Relaxed structures: Pm-3m ScRh3(100) on Fm-3m KF(100)

1 cell of ScRh3(100) on 1 of KF(100), with [001] along [011]; the film is strained by −4.1% and −4.1% in the plane and +4.7% along its normal. The learned potential PET-MAD placed the film on the substrate, for up to three pairs of terminations. DFT then relaxed up to 6 Å on each side of the interface, with the rest of the substrate held and the rest of the film rigid, and the same atoms of each slab alone.

The interface (7 F, 7 K, 9 Rh and 3 Sc atoms), relaxed in r2SCAN+rVV10:
26
Lattice="3.7311 0 0 0 3.7311 0 0 0 43.2" pbc="T T F"
K 0 0 7.187
F 1.865 1.864 7.21
F 0.004 0.005 9.821
K 1.875 1.873 9.834
K 0 0 12.477
F 1.866 1.866 12.477
F 0 0 15.116
K 1.866 1.866 15.116
K 0 0 17.754
F 1.866 1.866 17.754
K 1.865 1.861 20.428
F 3.731 3.727 20.369
K 0.002 3.725 23.005
F 1.867 1.86 23.276
Sc 1.867 1.86 25.547
Rh 0.001 3.725 26.065
Rh 0.001 1.86 27.948
Rh 1.867 3.725 27.948
Sc 1.866 1.86 29.988
Rh 0.001 3.725 30.045
Rh 0.001 1.859 32.06
Rh 1.867 3.726 32.059
Sc 1.867 1.863 34.052
Rh 0 3.728 34.075
Rh 0.002 1.857 36.029
Rh 1.868 3.726 36.03

The strained slab of Pm-3m ScRh3(100) alone (9 Rh and 3 Sc atoms), relaxed in r2SCAN+rVV10:
12
Lattice="3.7311 0 0 0 3.7311 0 0 0 24" pbc="T T F"
Sc 1.864 1.86 6.762
Rh 3.729 3.725 7.022
Rh 3.729 1.86 8.966
Rh 1.863 3.725 8.966
Sc 1.863 1.86 10.999
Rh 3.729 3.725 11.044
Rh 3.728 1.859 13.063
Rh 1.863 3.726 13.062
Sc 1.863 1.863 15.055
Rh 3.728 3.728 15.078
Rh 3.73 1.858 17.032
Rh 1.865 3.726 17.033

The interface (7 F, 7 K, 9 Rh and 3 Sc atoms), relaxed in r2SCAN+rVV10:
26
Lattice="3.7311 0 0 0 3.7311 0 0 0 43.2" pbc="T T F"
K 0 0 7.182
F 1.865 1.864 7.205
F 0.004 0.005 9.816
K 1.875 1.873 9.829
K 0 0 12.472
F 1.866 1.866 12.472
F 0 0 15.11
K 1.866 1.866 15.11
K 0 0 17.749
F 1.866 1.866 17.749
K 1.875 1.856 20.39
F 0.009 3.721 20.382
K 0.007 3.713 22.981
F 1.872 1.848 23.061
Rh 1.862 1.858 25.865
Rh 3.727 3.721 26.033
Sc 1.862 3.723 27.925
Rh 3.728 1.857 27.978
Rh 1.863 1.857 29.961
Rh 3.728 3.723 29.98
Rh 3.727 1.857 32.021
Sc 1.862 3.723 31.997
Rh 1.863 1.856 34.031
Rh 3.728 3.721 34.03
Rh 0 1.856 36.029
Sc 1.866 3.721 36.072

The strained slab of Pm-3m ScRh3(100) alone (9 Rh and 3 Sc atoms), relaxed in r2SCAN+rVV10:
12
Lattice="3.7311 0 0 0 3.7311 0 0 0 24" pbc="T T F"
Rh 1.864 1.857 6.913
Rh 3.73 3.721 6.913
Rh 3.729 1.857 8.931
Sc 1.864 3.722 8.885
Rh 1.864 1.857 10.931
Rh 3.729 3.722 10.931
Rh 3.729 1.857 12.982
Sc 1.864 3.723 12.957
Rh 1.865 1.856 14.992
Rh 3.729 3.72 14.991
Rh 0.002 1.856 16.99
Sc 1.867 3.721 17.032
